Relaxed structures: amorphous Zr57Hf32Al11 oxide

A learned potential made each cell by melting and quenching, and DFT then relaxed it at 0 K.

A cell of the glass, with its volume free (Al4Hf11O66Zr19), relaxed in r2SCAN+rVV10:
100
Lattice="10.6424 0 0 0 10.6424 0 0 0 10.6424" pbc="T T T"
O 3.996 2.113 0.006
O 1.701 0.416 0.172
Zr 0.01 7.099 0.23
O 7.139 2.706 0.255
O 10.133 5.19 0.349
O 4.256 4.755 0.421
O 3.616 7.408 0.36
O 9.629 0.432 0.48
O 1.42 8.622 0.654
Zr 5.649 6.235 0.765
O 7.081 0.091 0.902
Al 3.488 3.347 1.127
O 6.548 8.062 1.182
O 9.329 8.435 1.243
O 1.688 3.175 1.279
Zr 5.493 9.718 1.646
Hf 8.296 1.503 1.717
O 9.003 3.471 1.667
O 1.345 6.115 1.686
Zr 0.424 10.163 1.718
O 7.14 5.779 2.111
Hf 0.214 4.438 2.156
Hf 2.671 7.535 2.234
O 4.341 6.324 2.546
O 3.684 9.243 2.672
O 3.788 2.995 2.834
Zr 7.995 7.547 2.782
O 9.323 0.219 2.967
O 0.953 8.526 3.063
O 1.269 0.623 3.168
O 9.704 5.857 3.171
O 5.253 0.42 3.289
O 7.211 2.229 3.268
Zr 7.656 4.281 3.325
O 10.44 2.765 3.648
O 6.716 8.951 3.58
Hf 2.052 2.365 3.852
O 5.73 4.196 3.875
O 1.597 4.405 3.886
Zr 3.772 5.125 4.092
Al 3.917 10.17 4.139
Zr 5.311 2.227 4.287
O 9.266 8.285 4.347
O 2.517 6.897 4.428
Zr 0.297 7.231 4.481
O 7.372 6.654 4.599
Hf 10.151 0.622 4.736
O 3.425 1.05 4.865
O 8.307 4.188 5.207
O 3.535 3.404 5.403
Zr 10.296 3.597 5.511
Hf 7.267 8.678 5.501
O 1.102 1.846 5.59
O 4.639 5.876 5.63
O 3.457 9.308 5.616
O 10.065 5.702 5.816
O 0.631 9.975 5.774
Al 8.252 5.892 5.911
O 8.739 10.157 5.941
O 9.245 1.937 6.072
O 6.303 2.352 6.063
Hf 3.655 7.384 6.355
O 6.314 10.298 6.464
O 0.755 7.583 6.612
Zr 2.267 0.252 6.7
O 5.667 7.964 6.765
O 8.448 7.57 6.889
O 0.948 4.073 6.989
Al 6.415 3.746 7.145
O 6.966 5.38 7.058
Zr 7.706 1.015 7.163
Hf 2.966 3.679 7.34
Zr 10.112 9.152 7.368
O 2.795 5.777 7.451
Zr 0.47 5.881 7.721
O 2.2 1.937 7.983
O 4.913 3.517 8.118
O 3.686 10.616 8.144
Hf 5.346 9.497 8.165
O 7.501 2.963 8.335
O 1.203 9.864 8.258
O 3.586 8.086 8.359
O 9.29 5.404 8.478
O 8.949 10.543 8.467
Zr 7.308 6.693 8.582
O 6.332 0.625 8.792
O 6.93 8.647 9.173
O 5.344 6.347 9.27
O 9.64 8.13 9.29
O 2.374 4.145 9.355
O 1.359 6.788 9.39
Hf 3.327 6.032 9.499
Hf 5.684 2.27 9.624
O 10.28 2.744 9.652
Zr 2.685 9.406 9.784
Zr 1.496 2.262 9.907
Zr 8.718 3.959 10.025
Zr 8.426 9.623 10.235
O 7.44 5.615 10.284
O 4.564 9.83 10.474

A cell of the glass, with its volume free (Al4Hf11O68Zr20), relaxed in r2SCAN+rVV10:
103
Lattice="10.7576 0 0 0 10.7576 0 0 0 10.7576" pbc="T T T"
O 6.591 5.121 0.507
O 3.654 5.293 0.479
O 1.928 8.146 0.53
O 8.585 10.606 0.615
O 3.522 10.196 0.683
O 6.847 7.687 0.792
Zr 0.251 7.166 1.073
O 10.554 2.77 1.215
O 10.621 9.265 1.263
O 9.637 5.449 1.393
O 4.387 7.419 1.364
Hf 4.536 1.068 1.454
O 5.4 2.957 1.527
O 5.91 10.262 1.495
Zr 1.712 10.13 1.685
Zr 7.811 6.127 1.836
O 2.496 1.329 1.938
Zr 8.682 2.435 1.987
Hf 3.235 5.975 2.397
O 9.144 7.748 2.506
Zr 9.099 9.892 2.523
O 2.371 4.133 2.633
Hf 5.596 8.44 2.58
Zr 1.208 2.658 2.748
O 7.574 3.942 2.827
O 1.211 6.479 2.823
O 7.896 0.87 2.881
O 10.739 0.356 2.977
O 2.279 9.236 3.283
O 4.781 5.123 3.372
O 6.724 6.795 3.386
O 4.964 1.418 3.464
O 7.346 9.239 3.534
Hf 5.62 3.342 3.627
O 9.818 2.738 3.824
O 4.203 7.36 4.011
O 4.93 9.735 3.966
Al 0.192 6.115 4.247
Hf 6.475 0.277 4.321
O 9.118 5.686 4.268
O 1.597 1.813 4.562
Al 5.515 6.214 4.718
Zr 8.379 7.731 4.69
O 6.995 2.276 4.908
Hf 8.441 3.845 4.901
O 10.476 7.672 4.881
Zr 3.223 9.08 5.003
O 9.159 9.972 4.953
Zr 10.668 0.648 5.073
O 4.272 3.447 5.323
O 6.543 4.724 5.318
O 0.833 4.831 5.258
O 6.584 7.395 5.699
O 1.186 10.041 5.735
O 3.788 0.195 5.877
Hf 3.059 2.027 5.925
O 2.112 7.475 5.851
O 6.527 10.431 6.266
O 4.695 5.988 6.646
O 9.345 1.194 6.664
O 9.263 3.8 6.723
Hf 0.346 8.35 6.699
O 8.753 8.105 6.769
O 4.374 8.605 6.954
Zr 5.429 3.977 7.13
O 1.558 2.438 7.176
Zr 0.441 4.538 7.157
Al 5.711 7.451 7.19
Zr 8.374 10.169 7.207
O 4.588 2.13 7.475
O 10.544 6.423 7.53
Hf 2.96 6.835 7.543
Zr 4.885 0.092 7.651
O 10.319 9.728 7.946
O 6.995 3.34 8.235
O 2.25 5.074 8.238
Hf 8.797 2.371 8.271
O 1.744 8.292 8.278
O 2.988 0.197 8.509
O 7.391 0.739 8.552
O 6.589 6.936 8.618
Zr 8.721 7.053 8.655
O 10.631 3.344 8.846
Zr 1.366 1.555 9.071
O 4.934 4.543 9.128
O 8.083 9.177 9.111
O 3.879 7.304 9.273
O 5.174 9.605 9.286
O 10.027 1.088 9.353
O 8.808 5.26 9.435
Zr 2.983 9.197 9.727
Al 2.54 4.647 10.021
Zr 10.045 9.873 10.026
O 2.304 2.896 10.112
O 9.942 7.715 10.119
Zr 6.163 3.35 10.307
Zr 6.761 10.331 10.324
O 1.236 10.542 10.267
O 5.568 1.334 10.379
Zr 5.314 6.521 10.472
Hf 10.113 4.278 10.57
O 8.22 2.92 10.725
O 1.006 5.423 10.653

A cell of the glass, with its volume free (Al4Hf11O68Zr20), relaxed in r2SCAN+rVV10:
103
Lattice="10.9127 0 0 0 10.9127 0 0 0 10.9127" pbc="T T T"
Zr 1.767 9.584 0.018
Zr 2.627 1.787 0.089
Zr 9.496 9.822 0.166
O 0.593 2.642 0.293
Zr 4.958 4.138 0.345
O 7.067 3.953 0.439
O 9.998 4.657 0.457
Zr 5.328 0.187 0.669
Hf 1.223 4.528 0.732
O 8.77 7.742 0.774
O 1.297 0.405 1.023
O 5.045 9.067 0.981
O 7.42 10.096 0.955
O 4.01 5.848 1.054
O 0.153 8.771 1.066
O 8.911 2.292 1.306
O 2.591 8.323 1.377
O 2.876 3.206 1.697
O 6.39 7.083 1.68
O 3.744 0.696 1.856
Zr 10.82 1.628 1.962
O 9.709 10.815 1.972
Zr 4.302 7.461 2.088
O 6.3 1.204 2.216
O 0.904 5.92 2.207
Hf 7.503 3.399 2.325
O 5.485 3.7 2.518
Zr 1.026 7.866 2.645
Hf 7.912 0.09 2.845
O 0.183 3.583 2.752
O 8.649 5.004 2.78
Hf 7.929 7.048 2.984
Zr 4.195 2.192 3.087
Al 10.398 5.221 3.121
O 10.007 7.024 3.526
O 8.288 2.08 3.711
O 2.896 7.402 3.705
O 7.984 8.978 3.664
O 0.613 1.256 3.884
O 0.656 8.843 4.434
O 2.798 2.716 4.486
O 7.01 6.226 4.452
Hf 0.83 3.146 4.697
O 4.829 9.064 4.701
O 7.211 0.091 4.787
O 0.183 5.13 4.837
O 4.68 1.159 4.904
O 9.602 10.848 4.861
O 2.438 10.489 4.968
Al 0.508 10.661 4.958
Al 8.391 9.639 5.341
Zr 2.966 8.582 5.367
Hf 10.61 7.088 5.53
Zr 8.355 1.707 5.719
O 10.05 2.809 5.812
Hf 5.572 10.497 5.817
Al 7.177 5.538 6.047
Zr 2.936 1.289 6.156
O 9.412 8.52 6.224
O 7.711 3.712 6.492
O 9.033 6.017 6.463
O 1.391 7.485 6.511
O 1.564 2.806 6.593
O 5.533 4.897 6.633
O 0.894 0.265 6.679
O 7.217 9.593 6.909
O 6.566 1.314 6.973
O 6.746 6.94 7.107
O 4.056 8.043 7.155
O 4.064 10.72 7.211
O 9.132 0.624 7.347
Zr 9.802 4.24 7.325
O 4.014 2.683 7.478
Zr 5.96 3.23 7.772
O 0.686 4.998 7.787
Hf 8.283 7.912 7.879
Hf 5.005 6.354 8.035
Zr 2.361 3.706 8.228
O 3.072 5.685 8.184
Zr 0.05 0.824 8.425
Zr 1.399 6.868 8.52
Zr 7.584 0.356 8.641
O 10.198 7.334 8.641
O 10.24 2.722 8.666
Zr 4.197 9.431 8.807
O 1.878 1.688 9.003
O 8.86 4.759 9.054
O 7.266 2.347 9.184
O 5.377 4.655 9.264
O 2.421 8.488 9.299
O 8.216 9.326 9.431
O 5.29 7.809 9.484
O 7.673 6.884 9.606
O 5.868 10.477 9.594
O 0.172 10.071 9.674
O 9.16 0.791 10.033
Zr 8.915 3.024 10.295
O 2.703 3.9 10.255
Hf 9.535 6.279 10.302
O 3.399 10.715 10.323
O 0.863 6.136 10.362
O 4.735 2.141 10.802
Hf 6.797 8.256 10.895

A cell of the glass, with its volume free (Al4Hf11O66Zr19), relaxed in r2SCAN+rVV10:
100
Lattice="10.7246 0 0 0 10.7246 0 0 0 10.7246" pbc="T T T"
O 6.469 2.507 0.062
O 8.123 8.388 0.136
O 9.173 2.573 0.17
Zr 10.506 4.134 0.246
Hf 3.18 8.16 0.162
O 2.549 10.27 0.154
O 4.798 9.374 0.374
O 9.486 6.153 0.513
O 1.799 4.536 0.612
Zr 10.181 8.33 0.607
O 0.081 10.215 0.599
O 1.366 7.532 0.832
O 4.645 4.18 0.93
O 1.255 1.852 1.037
Zr 6.713 9.582 0.951
Zr 2.963 3.051 1.486
O 3.753 6.741 1.494
Hf 7.709 2.637 1.648
O 7.595 4.717 1.644
Zr 5.666 5.776 1.56
O 7.508 0.507 1.746
Hf 1.637 0.115 2.049
O 6.449 7.661 2.011
Hf 1.877 5.905 2.19
O 10.699 4.936 2.282
Zr 8.975 5.987 2.565
O 9.735 7.937 2.584
O 3.215 1.446 2.812
O 8.978 1.994 3.115
O 6.382 2.52 3.161
O 2.848 4.354 3.164
O 5.677 10.081 3.172
O 0.207 10.36 3.23
O 2.85 9.612 3.323
O 5.794 5.121 3.475
O 1.396 7.057 3.7
Hf 7.441 0.76 3.963
O 8.626 4.478 4.022
Zr 6.361 8.287 3.997
O 8.004 9.503 3.967
O 7.859 6.874 4.161
Hf 4.134 0.263 4.256
O 0.919 2.696 4.312
Al 6.907 3.872 4.258
O 4.495 7.352 4.446
Hf 9.954 9.243 4.467
Zr 2.576 8.12 4.797
Zr 9.767 2.689 4.858
Zr 2.571 3.289 5.145
O 9.231 0.509 5.236
O 5.812 0.767 5.327
O 7.612 2.551 5.337
Zr 4.855 5.482 5.283
O 4.704 3.361 5.443
O 10.063 7.434 5.63
O 2.88 1.232 5.671
O 2.848 5.384 5.681
O 1.015 9.478 5.7
Zr 8.616 5.894 5.756
O 3.902 9.568 5.788
O 6.767 4.886 5.861
O 10.057 4.528 6.001
O 6.477 8.434 6.102
Hf 6.1 2.282 6.703
O 10.095 2.138 6.943
O 2.42 7.821 6.92
Hf 2.39 10.435 7.006
Al 9.186 0.533 7.089
O 9.172 9.424 7.066
O 2.041 3.567 7.198
O 4.792 6.282 7.166
Al 7.709 8.514 7.356
O 7.452 0.891 7.504
Zr 0.21 8.037 7.488
Zr 4.875 8.266 7.513
O 8.325 6.815 7.571
Hf 2.786 5.841 7.734
Zr 0.015 3.943 7.793
O 0.802 5.977 7.905
O 4.655 2.18 8.208
O 3.963 9.921 8.312
O 6.999 3.263 8.393
O 0.96 9.786 8.37
O 2.307 1.114 8.525
Al 2.855 2.8 8.691
O 6.528 8.325 8.652
O 9.547 0.683 8.967
O 3.561 4.451 9.003
O 9.483 4.74 9.205
O 3.505 7.311 9.177
O 10.03 7.792 9.302
Hf 7.761 1.621 9.406
O 0.851 2.966 9.448
Zr 8.225 6.563 9.621
Zr 5.408 3.851 9.693
Zr 0.671 0.745 9.803
Zr 4.334 0.377 9.859
O 6.427 0.159 9.965
O 6.396 5.664 10.199
O 3.643 2.232 10.417

A cell of the glass, with its volume free (Al4Hf11O68Zr20), relaxed in r2SCAN+rVV10:
103
Lattice="10.7825 0 0 0 10.7825 0 0 0 10.7825" pbc="T T T"
Hf 6.485 1.796 0.074
O 0.931 1.092 0.246
Hf 4.585 5.445 0.322
O 8.875 9.319 0.292
O 2.864 9.641 0.308
O 2.248 3.651 0.403
O 10.56 5.645 0.384
Hf 8.567 5.012 0.81
Al 2.306 0.379 1.139
Al 3.773 2.701 1.117
O 6.37 5.724 1.1
O 0.599 8.082 1.086
O 7.382 3.332 1.451
O 3.419 6.602 1.539
O 5.091 1.631 1.643
O 9.841 3.458 1.568
O 9.748 0.487 1.673
O 7.055 8.389 1.715
O 7.322 0.753 1.865
Hf 2.394 8.336 1.888
Zr 1.005 3.313 2.092
O 4.329 4.229 2.143
O 2.552 1.827 2.255
Hf 8.423 9.88 2.409
O 4.173 9.26 2.633
O 1.674 10.201 2.604
Hf 8.784 2.113 2.702
Hf 6.336 4.578 2.845
O 8.215 5.68 2.755
O 1.706 4.761 3.035
Zr 5.669 8.21 3.143
Al 3.282 5.594 3.168
Zr 5.751 0.877 3.438
O 5.092 6.248 3.516
O 0.284 2.032 3.594
O 6.684 2.68 3.693
O 2.38 7.296 3.704
O 6.636 9.894 3.758
O 8.782 0.512 4.03
O 9.25 8.719 3.959
Zr 1.898 0.655 4.194
O 3.943 0.821 4.373
O 8.992 3.198 4.524
Zr 8.623 6.747 4.485
O 3.668 4.839 4.823
O 6.91 4.898 4.847
O 10.424 6.207 4.86
O 6.648 7.669 4.98
Al 9.447 10.106 5.153
O 1.94 2.199 5.633
Zr 10.546 2.403 5.607
Zr 5.316 5.951 5.649
Zr 2.21 7.906 5.562
O 0.133 0.23 5.658
O 6.152 1.226 5.655
Hf 7.282 2.936 5.713
O 2.503 10.036 5.762
O 4.11 7.648 6.049
Zr 4.262 0.76 6.422
Zr 2.58 4.095 6.38
O 0.454 4.078 6.52
O 0.414 8.397 6.539
O 8.428 9.87 6.499
O 8.545 6.868 6.595
O 1.928 6.197 6.686
O 4.249 2.721 6.818
Zr 6.84 8.854 6.797
O 8.85 2.253 6.871
Zr 10.57 6.157 6.863
O 6.708 4.17 7.293
O 4.192 5.218 7.255
O 6.02 6.96 7.371
O 5.227 10.03 7.492
Zr 1.079 10.014 7.596
O 9.275 4.934 7.948
O 2.827 0.595 8.161
Zr 4.014 7.091 8.245
O 2.76 8.787 8.289
Zr 7.556 5.973 8.439
O 0.197 1.03 8.465
O 2.598 3.675 8.534
Hf 5.062 3.655 8.475
O 7.604 8.338 8.642
Zr 9.145 3.023 8.729
O 5.974 1.933 8.901
O 0.357 6.658 8.873
O 5.6 5.581 9.322
O 0.024 9.378 9.297
Hf 1.815 2.005 9.369
O 0.176 3.378 9.502
Zr 4.069 10.151 9.502
O 3.046 6.067 9.741
O 7.872 4.157 9.838
O 4.955 8.193 9.797
Zr 1.259 5.095 9.871
O 8.492 1.5 10.059
Zr 9.998 0.201 10.42
O 8.335 6.732 10.353
Hf 10.219 7.7 10.375
Zr 6.861 8.66 10.448
O 5.992 10.506 10.423
O 3.371 1.261 10.593
O 4.863 3.453 10.587

A cell of the glass, with its volume free (Al4Hf11O68Zr20), relaxed in r2SCAN+rVV10:
103
Lattice="10.7381 0 0 0 10.7381 0 0 0 10.7381" pbc="T T T"
Hf 3.948 6.976 0.132
Hf 6.877 10.199 0.082
Al 6.414 4.354 0.275
O 4.969 3.338 0.487
Zr 1.433 4.77 0.569
O 5.748 6 0.567
O 5.388 8.546 0.647
O 0.097 1.731 0.738
O 0.338 7.723 0.68
O 8.461 6.52 0.953
O 8.209 0.843 1.134
O 3.328 1.317 1.112
O 10.25 4.443 1.216
Zr 3.941 9.978 1.239
O 1.55 10.071 1.263
O 3.323 5.335 1.496
O 5.78 0.126 1.683
O 2.971 7.935 1.661
Zr 9.173 2.721 1.831
O 7.233 3.873 1.816
Hf 6.712 7.347 1.769
O 7.661 9.097 1.751
O 1.877 3.256 1.93
Zr 1.379 1.178 2.235
Zr 3.879 3.38 2.185
Zr 9.696 5.887 2.549
O 1.098 6.139 2.51
Hf 1.1 8.436 2.541
Hf 7.375 0.124 2.963
O 10.347 1.529 3.106
O 5.147 7.395 3.153
O 3.747 10.107 3.242
O 5.236 2.299 3.278
O 10.042 7.79 3.296
Al 6.708 3.269 3.435
O 7.702 6.574 3.449
O 9.344 4.196 3.534
Zr 2.955 6.098 3.541
O 7.915 1.976 3.589
O 4.752 4.845 3.585
O 0.86 10.147 3.899
O 2.5 1.929 4.103
O 2.269 7.961 4.231
O 8.772 9.978 4.153
O 5.963 10.57 4.441
O 2.154 4.651 4.613
Hf 4.801 8.881 4.571
Zr 6.052 6.049 4.725
Zr 4.336 1.133 4.751
O 6.991 4.209 4.906
Zr 8.7 8.035 4.867
Hf 10.124 0.634 4.96
O 6.627 8.095 5.14
Al 1.609 3.09 5.189
O 10.594 2.637 5.334
O 4.193 6.945 5.469
Zr 9.113 4.046 5.584
O 9.193 6.102 5.574
Zr 1.67 9.26 5.745
O 3.664 10.154 5.85
O 10.642 8.3 5.951
O 5.042 2.343 6.077
O 0.888 0.312 6.364
O 8.774 0.399 6.456
O 6.104 5.835 6.849
O 1.909 2.785 6.92
O 8.326 8.069 7.125
O 7.977 3.51 7.244
O 10.432 4.611 7.156
O 1.644 6.166 7.182
Zr 5.837 3.65 7.338
Hf 10.37 6.722 7.256
Zr 3.637 6.587 7.423
O 5.819 9.76 7.383
O 2.655 8.564 7.501
Hf 7.739 9.962 7.585
O 3.841 4.618 7.675
Al 1.217 1.333 7.829
Hf 1.722 4.353 8.206
Zr 4.05 9.914 8.251
O 3 0.9 8.404
O 10.503 2.325 8.526
Zr 6.897 6.741 8.463
O 5.509 2.488 8.812
O 8.922 6.208 8.772
O 0.086 7.947 8.818
Zr 9.18 4.028 8.892
O 4.915 7.325 8.867
O 0.682 0.113 9.065
O 7.824 0.365 9.213
O 6.905 4.807 9.33
O 0.286 4.883 9.576
O 7.452 8.452 9.616
O 2.619 6.028 9.739
Hf 3.982 1.99 9.933
O 2.41 3.319 9.878
O 4.99 0.064 9.997
Zr 9.703 1.003 9.99
Zr 1.136 9.184 10.029
O 3.158 9.011 10.054
Zr 9.354 7.731 10.3
O 8.673 2.89 10.426
O 9.722 9.705 10.511
